Au4B4TeSSe6 (P1)

This crystal was derived from Ag2B2SSe3 (C2; itself a constructed crystal) by rearranging the S and Se atoms into a pattern of space group P1, then replacing 50% of the S by Te in an ordered pattern, then replacing Ag by Au.

We optimised the atoms and lattice with plane-wave HSE06 in VASP. For comparison we relaxed it with r2SCAN (VASP) and the machine-learned potential PET-OMAD-S.

Computing times, on virtual CPUs of a shared Intel Xeon server
Method | k-points | One run
HSE06 (VASP) | 3×3×2 | 11 min on 16 CPUs
r2SCAN (VASP) | 5×5×3 | 5.2 min on 16 CPUs
HSEsol (VASP) | 3×3×2 | 7.5 min on 16 CPUs
PET-OMAD-S | n/a | under 1 s on 1 CPU
One run is the wall time to compute the 16-atom cell from scratch, at fixed geometry with those k-points, plus any analysis of its bands, orbitals and charges, which differs between methods. Semilocal runs correct the energies, forces and stresses of HSE06 (VASP) for a coarse k-mesh, and a single run's time leaves them out.

Spin-orbit coupling is left out of the properties listed below, though the crystal holds Te. The formation energy's elemental references include the S8 molecule. The HSE06 k-mesh is coarse, which can put its gap about 0.05 eV off.

The crystal is triclinic (P1). Its primitive cell in POSCAR format:
Au4B4TeSSe6
1.0
-0.0792 -5.7557 -0.1825
-5.1625 2.8119 0.4697
0.0617 -3.1972 -10.2485
B Se Te S Au
4 6 1 1 4
Direct
0.6012 0.8989 0.8021
0.082 0.4076 0.3212
0.9523 0.5442 0.6936
0.4435 0.029 0.2056
0.9712 0.224 0.7354
0.4569 0.7031 0.2354
0.8957 0.5397 0.5098
0.134 0.101 0.3483
0.3456 0.8547 0.6901
0.8266 0.3468 0.2047
0.3802 0.0383 0.0068
0.6609 0.6153 0.8203
0.4161 0.2838 0.511
0.8815 0.7588 0.9977
0.0328 0.3284 0.964
0.5643 0.8265 0.4541

Property | Method and value
Band gap (eV) | HSE06 gives 1.37, r2SCAN gives 0.79
Formation energy (eV/atom) | HSE06 gives −0.008, r2SCAN gives −0.007, PET-OMAD-S gives 0.042
Volume per atom (Å³) | HSE06 gives 18.97, r2SCAN gives 19.26, PET-OMAD-S gives 18.44
Bulk modulus (GPa) | PET-OMAD-S gives 61

In HSE06 the gap is indirect. PBEsol in the program VASP disagrees on the band gap, giving 0.21 eV.

At 0 K, PET-OMAD-S finds no imaginary vibration in a supercell of 64 atoms.